Relaxed structures from a DFT study of an O vacancy in a stack of orthorhombic Hf0.5Zr0.5O2 between TiN(111) electrodes with 5.6 more O per nm²

They can include metastable forms and reference structures, such as a clean host or a free molecule. Learned potentials proposed many of the starting structures, and made any amorphous part.

A periodic cell (Hf36N60O161Ti80Zr36), relaxed in r2SCAN:
373
Lattice="15.1531 0 0 0 10.5307 0 -0.4786 1.3889 25.1728" pbc="T T T"
Ti 1.698 2.467 0.038
Ti 4.66 2.545 0.015
Ti 7.684 2.499 0.017
Ti 10.643 2.487 -0.002
Ti 9.159 5.056 0.028
Ti 12.272 5.204 0.025
Ti 1.674 7.748 0.045
Ti 4.644 7.818 0.009
Ti 7.717 7.776 0.004
Ti 10.725 7.797 0.017
Ti 3.165 10.344 0.047
Ti 9.173 10.319 0.036
Ti 3.2 5.098 0.069
N 12.238 3.428 1.012
N 1.656 0.741 1.136
N 10.704 0.743 1.101
N 4.671 0.766 1.123
N 7.683 0.752 1.131
N 13.762 0.812 1.061
N 0.167 3.41 1.086
N 6.179 3.41 1.116
N 1.643 6.002 1.123
N 4.677 6.049 1.14
N 7.687 6.021 1.124
N 10.73 5.988 1.069
N 13.766 6.055 1.112
N 0.119 8.676 1.078
N 6.187 8.672 1.108
N 12.259 8.693 1.084
N 9.178 3.347 1.165
N 3.175 3.372 1.168
N 3.159 8.635 1.168
N 9.208 8.614 1.156
Ti 0.109 1.635 2.288
Ti 3.149 1.634 2.313
Ti 6.179 1.644 2.311
Ti 9.208 1.625 2.303
Ti 12.265 1.666 2.259
Ti 10.71 4.249 2.278
Ti 1.65 4.27 2.299
Ti 4.685 4.265 2.33
Ti 7.68 4.255 2.326
Ti 13.774 4.287 2.256
Ti 0.102 6.904 2.296
Ti 3.176 6.915 2.328
Ti 6.181 6.909 2.304
Ti 9.215 6.899 2.299
Ti 12.265 6.925 2.293
Ti 1.651 9.541 2.3
Ti 4.671 9.526 2.32
Ti 7.694 9.521 2.326
Ti 10.72 9.532 2.285
Ti 13.759 9.567 2.269
N 1.631 2.517 3.543
N 10.731 2.516 3.53
N 13.762 2.532 3.513
N 0.119 5.155 3.533
N 12.251 5.157 3.519
N 1.629 7.782 3.542
N 10.734 7.776 3.535
N 13.763 7.796 3.526
N 0.117 10.421 3.533
N 12.247 10.43 3.512
N 4.673 2.502 3.569
N 7.692 2.498 3.572
N 3.157 5.149 3.56
N 6.183 5.133 3.569
N 9.208 5.132 3.551
N 4.676 7.777 3.574
N 7.695 7.763 3.566
N 3.157 10.413 3.562
N 6.178 10.396 3.566
N 9.201 10.397 3.556
Ti 4.677 0.747 4.82
Ti 7.676 0.734 4.818
Ti 1.623 0.769 4.793
Ti 10.72 0.76 4.777
Ti 13.754 0.768 4.767
Ti 0.115 3.403 4.77
Ti 3.15 3.387 4.804
Ti 6.183 3.356 4.835
Ti 9.212 3.388 4.799
Ti 12.256 3.409 4.763
Ti 1.624 6.037 4.794
Ti 4.68 6.013 4.808
Ti 7.684 6.003 4.816
Ti 10.727 6.019 4.782
Ti 13.77 6.033 4.794
Ti 6.189 8.622 4.832
Ti 9.207 8.645 4.797
Ti 0.117 8.66 4.781
Ti 3.144 8.658 4.81
Ti 12.253 8.666 4.762
N 12.24 1.664 5.929
N 10.733 4.298 5.946
N 10.728 9.562 5.933
N 0.112 1.644 5.973
N 6.164 1.59 6.035
N 9.218 1.624 5.971
N 3.143 1.664 5.969
N 4.66 4.249 5.986
N 7.703 4.215 6.036
N 1.623 4.281 5.955
N 13.756 4.273 5.987
N 0.134 6.904 5.988
N 3.151 6.932 5.97
N 6.174 6.85 6.026
N 9.228 6.887 5.971
N 12.249 6.922 5.952
N 1.629 9.548 5.964
N 4.648 9.523 5.999
N 7.699 9.483 6.038
N 13.754 9.54 5.966
Ti 10.751 2.561 7.032
Ti 3.135 5.176 7.025
Ti 10.752 7.835 7.031
Ti 12.216 10.453 7.034
Ti 7.698 2.408 7.115
Ti 1.645 2.535 7.074
Ti 4.632 2.527 7.11
Ti 13.732 2.498 7.083
Ti 0.127 5.143 7.088
Ti 6.179 5.076 7.108
Ti 9.232 5.164 7.084
Ti 12.206 5.168 7.053
Ti 7.71 7.675 7.115
Ti 1.656 7.812 7.076
Ti 4.656 7.794 7.094
Ti 13.765 7.781 7.072
Ti 6.169 10.339 7.118
Ti 0.13 10.426 7.079
Ti 9.24 10.422 7.078
Ti 3.103 10.469 7.067
O 10.712 0.836 8.247
O 1.554 0.828 8.312
O 12.253 3.432 8.3
O 3.136 3.48 8.292
O 10.728 6.125 8.276
O 3.158 8.729 8.291
O 12.263 8.709 8.275
O 13.816 0.701 8.378
O 1.677 6.019 8.405
O 4.545 0.634 8.542
O 7.54 0.631 8.508
O 6.301 3.213 8.524
O 9.3 3.264 8.478
O -0.017 3.408 8.488
O 7.583 5.85 8.461
O 4.547 5.909 8.514
O 13.997 6.047 8.512
O 6.296 8.483 8.499
O 9.308 8.534 8.464
O -0.041 8.649 8.506
Hf 13.456 4.321 9.822
Hf 13.444 9.648 9.751
Hf 5.822 1.576 9.922
Hf 0.458 1.891 9.919
Hf 8.062 4.198 9.873
Hf 3.17 4.732 9.939
Hf 5.8 6.857 9.914
Hf 0.466 6.981 9.867
Hf 8.049 9.476 9.869
Hf 10.627 1.909 10.012
Hf 10.611 7.156 10.041
Hf 3.318 9.805 10.034
O 12.062 5.763 10.63
O 12.044 11.049 10.58
O 1.812 3.317 10.719
O 9.228 5.747 10.707
O 1.846 8.45 10.665
O 1.957 0.617 10.823
O 11.996 3.198 10.834
O 6.631 5.223 10.834
O 4.624 8.386 10.82
O 12.039 8.499 10.815
O 9.251 11.055 10.752
O 4.418 3.267 10.878
O 7.252 7.823 10.88
O 6.642 10.472 10.88
O 7.101 2.674 11.018
O 1.854 5.914 10.991
O 14.556 10.943 10.984
O 14.524 5.737 11.124
O 14.522 8.377 11.124
O 9.471 3.294 11.225
O 9.474 8.634 11.164
O 4.427 0.698 11.282
O 4.367 5.889 11.276
Zr 13.373 2.059 12.049
Zr 2.955 2.042 12.078
Zr 10.961 4.644 12.116
Zr 10.891 10.048 12.057
Zr 13.063 7.213 12.162
Zr 3.034 7.348 12.151
Zr 0.891 9.884 12.159
Zr 0.387 4.172 12.285
O 10.653 6.8 12.27
Zr 8.495 1.707 12.438
Zr 5.643 4.268 12.369
Zr 8.498 7.039 12.387
Zr 5.451 9.64 12.463
O 11.859 3.187 13.404
O 12.407 5.706 13.415
O 7.154 5.756 13.364
O 6.919 8.397 13.392
O 11.913 8.56 13.401
O 7.023 11.04 13.426
O 12.338 11.033 13.368
O 6.949 3.145 13.495
O 1.893 3.217 13.491
O 1.643 8.396 13.458
O 2.195 11.11 13.453
O 4.386 2.704 13.558
O 2.286 5.947 13.59
O 4.36 7.955 13.72
O 9.626 10.543 13.682
O 9.749 5.188 13.828
O 14.378 2.623 13.908
O 14.232 7.765 13.867
O -0.221 10.457 13.855
O 4.806 5.197 13.994
O 9.246 2.574 14.121
O -0.182 5.154 14.052
O 9.203 7.872 14.132
O 4.721 10.526 14.161
Hf 10.98 1.617 14.556
Hf 10.945 6.905 14.563
Hf 13.264 9.55 14.638
Hf 0.816 1.629 14.683
Hf 5.821 1.679 14.723
Hf 13.234 4.226 14.654
Hf 8.181 4.272 14.746
Hf 0.759 6.868 14.708
Hf 5.885 6.888 14.67
Hf 3.045 9.505 14.687
Hf 8.101 9.559 14.703
Hf 3.078 4.376 14.758
O 11.871 3.005 15.897
O 7.166 5.672 15.946
O 12.221 5.671 15.87
O 11.852 8.298 15.884
O 12.236 10.913 15.904
O 1.772 3.007 15.994
O 6.809 3.031 16.012
O 1.782 8.251 15.987
O 6.79 8.299 15.958
O 2.124 10.892 15.982
O 7.155 10.945 15.963
O 2.105 5.624 16.075
O -0.254 1.099 16.42
O 9.863 1.105 16.39
O 4.169 3.722 16.422
O 4.775 6.389 16.411
O 9.857 6.387 16.368
O 14.26 9.014 16.421
O 4.803 1.167 16.521
O 14.207 3.745 16.496
O 9.16 3.773 16.519
O -0.247 6.383 16.509
O 4.129 8.998 16.454
O 9.139 9.069 16.488
Zr 8.227 1.967 17.233
Zr 13.226 1.965 17.195
Zr 10.873 4.631 17.158
Zr 8.233 7.257 17.218
Zr 13.216 7.264 17.161
Zr 5.775 9.892 17.241
Zr 10.843 9.894 17.187
Zr 3.128 1.993 17.297
Zr 0.703 4.603 17.293
Zr 5.806 4.621 17.257
Zr 3.145 7.24 17.289
Zr 0.738 9.879 17.273
O 12.223 5.884 18.421
O 11.835 3.238 18.462
O 7.16 5.926 18.507
O 11.854 8.512 18.457
O 7.164 11.176 18.526
O 12.208 11.15 18.508
O 1.772 3.301 18.595
O 6.817 3.297 18.587
O 2.101 5.931 18.62
O 1.782 8.568 18.584
O 6.802 8.556 18.563
O 2.087 11.201 18.588
O 14.267 2.566 18.941
O 9.823 5.208 18.899
O 14.256 7.876 18.931
O 4.154 2.618 19.049
O 9.196 2.557 19.006
O -0.298 5.221 19.027
O 4.728 5.242 18.964
O 9.207 7.843 18.972
O 4.172 7.874 19.032
O -0.297 10.486 19.016
O 4.741 10.502 18.993
O 9.82 10.465 18.969
Hf 13.162 4.291 19.698
Hf 10.903 6.927 19.708
Hf 13.177 9.55 19.74
Hf 0.71 1.702 19.82
Hf 5.83 1.69 19.766
Hf 10.864 1.677 19.751
Hf 3.102 4.341 19.842
Hf 8.232 4.323 19.783
Hf 5.837 6.948 19.765
Hf 0.697 6.969 19.777
Hf 3.14 9.585 19.827
Hf 8.186 9.567 19.78
O 12.192 5.633 20.942
O 11.84 3.005 21.036
O 11.821 8.276 21.019
O 7.12 5.601 21.066
O 7.128 10.878 21.076
O 12.214 10.952 21.12
O 1.699 3.011 21.183
O 6.765 3.006 21.192
O 2.089 5.65 21.207
O 6.8 8.243 21.191
O 1.696 8.28 21.181
O 2.129 10.899 21.176
O 9.724 6.275 21.299
O 14.204 3.651 21.357
O 4.754 6.295 21.409
O -0.33 6.374 21.433
O 14.165 8.982 21.419
O 4.768 11.578 21.433
O 9.76 11.552 21.404
O 9.222 3.649 21.458
O 4.137 8.904 21.547
O 9.209 8.912 21.478
O -0.301 11.564 21.523
O 4.125 3.669 21.55
Zr 8.209 1.942 22.227
Zr 10.828 9.834 22.211
Zr 3.161 1.952 22.254
Zr 13.268 2.065 22.335
Zr 10.854 4.689 22.286
Zr 3.164 7.15 22.29
Zr 8.221 7.122 22.261
Zr 0.603 9.813 22.255
Zr 0.463 4.712 22.354
Zr 5.709 4.681 22.383
Zr 5.703 9.94 22.392
Zr 13.252 7.258 22.495
O 11.689 6.285 23.312
O 14.023 5.462 23.61
O 11.824 3.176 23.733
O 11.847 8.79 23.702
O -0.314 2.995 23.835
O 9.58 5.28 23.813
O 7.023 5.803 23.757
O -0.287 8.37 23.816
O 7.158 10.987 23.781
O 5.699 3.176 23.903
O 4.202 5.7 23.857
O 5.696 8.454 23.915
O 1.193 10.873 23.947
O 4.206 10.94 23.863
O 13.299 11.149 23.879
O 8.634 2.83 24.005
O 2.709 2.942 23.986
O 1.396 5.645 23.962
O 2.692 8.241 23.973
O 8.698 8.161 23.984
O 10.197 10.871 23.961
Ti 13.37 3.965 25.083
Ti -0.363 6.581 25.107
Ti 13.286 9.184 25.105
Ti -0.322 11.859 25.149
Ti 5.672 6.567 25.167
Ti 5.695 11.826 25.16
Ti 11.755 11.839 25.152

A periodic cell (Hf36N60O161Ti80Zr36), relaxed in r2SCAN:
373
Lattice="15.1531 0 0 0 10.5307 0 -0.4786 1.3889 25.1728" pbc="T T T"
Ti 1.717 2.48 0.033
Ti 7.7 2.507 0.016
Ti 4.676 2.553 0.015
Ti 9.179 5.067 0.029
Ti 12.287 5.217 0.023
Ti 1.692 7.76 0.042
Ti 4.659 7.825 0.011
Ti 7.732 7.784 0.005
Ti 10.738 7.803 0.019
Ti 9.19 10.329 0.036
Ti 3.178 10.353 0.047
Ti 3.214 5.107 0.069
N 12.253 3.439 1.01
N 1.671 0.754 1.133
N 4.687 0.774 1.122
N 7.699 0.761 1.131
N 10.719 0.754 1.101
N 13.777 0.823 1.059
N 0.184 3.422 1.082
N 6.196 3.419 1.117
N 1.657 6.013 1.121
N 7.703 6.029 1.124
N 10.746 5.999 1.071
N 4.694 6.057 1.141
N 13.781 6.067 1.112
N 0.134 8.687 1.075
N 6.203 8.681 1.109
N 12.274 8.703 1.083
N 3.192 3.384 1.168
N 9.193 3.358 1.166
N 3.176 8.645 1.168
N 9.224 8.624 1.157
Ti 0.125 1.648 2.284
Ti 3.165 1.647 2.311
Ti 9.226 1.636 2.303
Ti 6.196 1.656 2.311
Ti 12.281 1.678 2.258
Ti 1.666 4.28 2.299
Ti 4.702 4.275 2.332
Ti 7.696 4.265 2.329
Ti 10.727 4.261 2.279
Ti 13.791 4.299 2.253
Ti 0.118 6.917 2.294
Ti 3.193 6.926 2.327
Ti 6.198 6.92 2.306
Ti 9.231 6.909 2.301
Ti 12.279 6.936 2.295
Ti 4.689 9.536 2.32
Ti 7.711 9.532 2.327
Ti 10.735 9.543 2.287
Ti 1.667 9.552 2.297
Ti 13.776 9.58 2.266
N 1.648 2.533 3.542
N 10.748 2.528 3.531
N 13.778 2.546 3.512
N 0.135 5.17 3.531
N 12.266 5.17 3.518
N 1.645 7.795 3.538
N 10.752 7.789 3.539
N 13.779 7.809 3.524
N 0.133 10.439 3.528
N 12.265 10.444 3.512
N 4.689 2.515 3.57
N 7.71 2.508 3.574
N 6.199 5.145 3.572
N 9.224 5.144 3.555
N 3.173 5.162 3.56
N 4.694 7.787 3.575
N 7.715 7.774 3.57
N 3.175 10.426 3.558
N 6.197 10.407 3.566
N 9.22 10.408 3.558
Ti 7.696 0.743 4.818
Ti 1.643 0.787 4.787
Ti 4.696 0.76 4.816
Ti 10.74 0.773 4.779
Ti 13.774 0.782 4.768
Ti 0.131 3.421 4.768
Ti 3.168 3.405 4.807
Ti 6.204 3.367 4.839
Ti 9.231 3.401 4.803
Ti 12.274 3.424 4.763
Ti 4.696 6.024 4.814
Ti 7.702 6.013 4.82
Ti 10.741 6.034 4.787
Ti 13.781 6.043 4.791
Ti 1.644 6.052 4.791
Ti 6.207 8.633 4.834
Ti 0.131 8.683 4.771
Ti 3.162 8.672 4.805
Ti 9.231 8.658 4.802
Ti 12.276 8.684 4.765
N 12.263 1.68 5.935
N 1.648 9.569 5.948
N 10.752 9.579 5.94
N 6.186 1.6 6.035
N 9.241 1.634 5.974
N 0.134 1.659 5.978
N 3.162 1.678 5.965
N 7.72 4.226 6.041
N 1.642 4.302 5.955
N 4.669 4.264 5.995
N 10.75 4.314 5.95
N 13.768 4.294 5.977
N 0.147 6.923 5.98
N 3.17 6.942 5.969
N 6.19 6.863 6.033
N 9.248 6.899 5.978
N 12.267 6.94 5.958
N 4.669 9.532 5.995
N 7.721 9.492 6.039
N 13.772 9.564 5.963
Ti 10.773 2.578 7.032
Ti 10.772 7.851 7.039
Ti 12.234 10.465 7.033
Ti 7.72 2.417 7.115
Ti 4.653 2.537 7.105
Ti 13.757 2.546 7.073
Ti 1.67 2.562 7.069
Ti 6.188 5.082 7.113
Ti 0.141 5.159 7.084
Ti 3.14 5.199 7.054
Ti 9.247 5.173 7.091
Ti 12.222 5.182 7.06
Ti 7.728 7.687 7.116
Ti 1.679 7.834 7.061
Ti 4.665 7.806 7.1
Ti 13.784 7.814 7.064
Ti 6.189 10.347 7.114
Ti 0.155 10.427 7.07
Ti 9.255 10.434 7.086
Ti 3.13 10.476 7.055
O 1.593 0.826 8.312
O 10.74 0.851 8.252
O 3.148 3.485 8.301
O 12.28 3.453 8.31
O 1.641 6.088 8.347
O 10.74 6.137 8.282
O 3.163 8.755 8.29
O 12.314 8.754 8.298
O 4.561 0.635 8.524
O 7.573 0.613 8.5
O 13.919 0.743 8.455
O 6.325 3.22 8.501
O 9.33 3.265 8.498
O 0.001 3.45 8.491
O 4.562 5.902 8.512
O 7.569 5.866 8.487
O 14.003 6.071 8.515
O 6.338 8.501 8.511
O 9.341 8.527 8.491
O -0.02 8.688 8.507
Hf 0.391 1.831 9.811
Hf 13.499 4.318 9.824
Hf 0.448 7.028 9.79
Hf 13.441 9.686 9.782
Hf 5.842 1.566 9.905
Hf 8.049 4.192 9.889
Hf 5.828 6.826 9.901
Hf 8.037 9.459 9.87
Hf 10.618 1.942 9.997
Hf 3.24 4.595 10.041
Hf 10.596 7.167 10.045
Hf 3.284 9.856 10.034
O 12.079 5.787 10.625
O 12.076 11.085 10.584
O 1.73 3.215 10.677
O 9.231 5.747 10.726
O 1.835 8.458 10.658
O 9.293 11.053 10.746
O 4.556 3.131 10.766
O 11.982 3.261 10.838
O 4.606 8.41 10.79
O 12.014 8.53 10.815
O 1.901 0.654 10.869
O 7.208 2.588 10.928
O 6.612 5.175 10.858
O 1.874 5.922 10.902
O 7.23 7.816 10.914
O 6.671 10.471 10.909
O 14.552 5.803 11.128
O 14.507 8.441 11.127
O 9.481 3.3 11.242
O 9.448 8.629 11.19
O 14.575 11.069 11.171
O 4.428 0.677 11.27
O 4.402 5.94 11.252
Zr 13.177 2.014 12.061
Zr 3.036 2.127 12.095
Zr 10.915 4.679 12.102
Zr 13.042 7.206 12.15
Zr 3.062 7.392 12.107
Zr 10.879 10.039 12.05
Zr 0.833 4.57 12.216
Zr 0.904 9.84 12.175
O 10.664 6.811 12.271
Zr 8.463 1.698 12.41
Zr 5.451 4.329 12.411
Zr 8.475 7.021 12.418
Zr 5.448 9.625 12.444
O 6.872 3.131 13.446
O 11.817 3.206 13.402
O 12.413 5.672 13.392
O 7.08 5.77 13.387
O 6.905 8.401 13.417
O 11.906 8.545 13.405
O 7.025 11.028 13.435
O 12.318 10.998 13.375
O 1.646 3.079 13.465
O 2.133 5.879 13.468
O 1.658 8.358 13.457
O 2.122 11.124 13.453
O 4.312 2.671 13.684
O 4.339 7.947 13.699
O 9.619 10.546 13.663
O 9.669 5.217 13.78
O 14.211 7.718 13.872
O -0.206 10.357 13.915
O 14.197 2.419 13.968
O -0.168 5.089 14.012
O 9.218 2.575 14.086
O 4.719 5.247 14.089
O 9.207 7.874 14.135
O 4.696 10.521 14.125
Hf 10.949 1.614 14.565
Hf 13.264 4.182 14.637
Hf 10.944 6.884 14.561
Hf 0.724 1.574 14.73
Hf 5.828 1.652 14.726
Hf 3.022 4.262 14.661
Hf 8.112 4.254 14.705
Hf 0.725 6.86 14.722
Hf 5.859 6.899 14.704
Hf 3.02 9.519 14.68
Hf 13.248 9.52 14.657
Hf 8.103 9.551 14.712
O 11.85 2.99 15.896
O 12.215 5.634 15.852
O 7.15 5.652 15.949
O 11.843 8.266 15.888
O 12.215 10.894 15.906
O 1.754 2.975 15.976
O 6.79 3.018 15.996
O 2.116 5.609 15.993
O 1.764 8.237 15.982
O 6.796 8.291 15.975
O 2.102 10.867 15.999
O 7.142 10.928 15.97
O 9.841 1.089 16.369
O 4.128 3.719 16.405
O 9.853 6.374 16.356
O 4.124 8.987 16.423
O 14.244 8.979 16.436
O -0.269 1.058 16.502
O 4.793 1.144 16.519
O 14.218 3.714 16.481
O 9.143 3.76 16.476
O -0.258 6.348 16.495
O 4.805 6.409 16.486
O 9.137 9.053 16.492
Zr 10.85 4.61 17.141
Zr 8.213 1.966 17.227
Zr 13.198 1.956 17.197
Zr 8.227 7.23 17.224
Zr 13.202 7.235 17.167
Zr 5.763 9.872 17.249
Zr 10.831 9.875 17.196
Zr 3.118 1.973 17.286
Zr 0.728 4.585 17.261
Zr 5.763 4.606 17.251
Zr 3.135 7.227 17.275
Zr 0.724 9.847 17.295
O 12.209 5.863 18.414
O 11.827 3.227 18.457
O 7.15 5.911 18.512
O 11.848 8.492 18.456
O 12.2 11.134 18.512
O 7.157 11.165 18.524
O 1.758 3.275 18.58
O 6.809 3.283 18.572
O 2.095 5.899 18.578
O 1.778 8.537 18.587
O 6.795 8.542 18.569
O 2.085 11.176 18.592
O 9.803 5.201 18.882
O 14.249 7.851 18.933
O 14.245 2.539 18.951
O 4.148 2.601 19.035
O 9.194 2.553 18.986
O -0.298 5.197 19.002
O 4.724 5.217 18.986
O 9.203 7.834 18.97
O 4.16 7.86 19.026
O 4.736 10.484 18.997
O 9.811 10.457 18.965
O -0.29 10.45 19.054
Hf 13.162 4.279 19.69
Hf 10.894 6.91 19.705
Hf 13.168 9.53 19.748
Hf 0.701 1.682 19.815
Hf 5.824 1.679 19.762
Hf 10.855 1.669 19.753
Hf 3.092 4.314 19.835
Hf 8.214 4.315 19.774
Hf 0.697 6.939 19.766
Hf 5.826 6.937 19.763
Hf 3.131 9.569 19.831
Hf 8.177 9.556 19.781
O 12.182 5.618 20.933
O 11.835 2.992 21.034
O 11.813 8.262 21.018
O 7.112 5.593 21.067
O 7.12 10.87 21.074
O 12.206 10.941 21.123
O 1.697 2.997 21.173
O 6.762 2.997 21.18
O 2.08 5.641 21.178
O 6.797 8.234 21.191
O 1.685 8.267 21.18
O 2.126 10.887 21.179
O 9.717 6.266 21.295
O 9.219 3.64 21.445
O 14.198 3.649 21.358
O 4.746 6.298 21.416
O -0.339 6.36 21.42
O 14.15 8.977 21.431
O 9.749 11.542 21.401
O 4.762 11.573 21.43
O 4.12 3.662 21.547
O 9.206 8.905 21.475
O -0.303 11.562 21.53
O 4.131 8.896 21.55
Zr 8.203 1.939 22.227
Zr 10.822 9.823 22.214
Zr 3.155 1.941 22.254
Zr 13.265 2.06 22.331
Zr 10.848 4.681 22.281
Zr 3.149 7.138 22.291
Zr 8.217 7.115 22.263
Zr 0.598 9.808 22.256
Zr 0.461 4.705 22.354
Zr 5.702 4.682 22.381
Zr 5.698 9.933 22.389
Zr 13.253 7.25 22.495
O 11.696 6.27 23.311
O 14.04 5.469 23.612
O 11.834 3.179 23.732
O 11.852 8.781 23.706
O -0.298 3.005 23.832
O 9.576 5.282 23.807
O 7.026 5.812 23.753
O -0.271 8.376 23.816
O 7.168 10.994 23.778
O 5.715 3.181 23.902
O 1.422 5.663 23.939
O 4.215 5.698 23.861
O 5.712 8.461 23.919
O 1.209 10.881 23.94
O 4.219 10.943 23.864
O 13.31 11.151 23.881
O 8.648 2.833 24
O 2.724 2.949 23.984
O 2.708 8.247 23.974
O 8.712 8.166 23.981
O 10.213 10.877 23.96
Ti 13.383 3.974 25.082
Ti -0.349 6.595 25.106
Ti 13.3 9.193 25.103
Ti -0.306 11.869 25.145
Ti 10.178 3.886 25.17
Ti 5.686 6.572 25.168
Ti 5.712 11.831 25.159
Ti 11.768 11.85 25.151
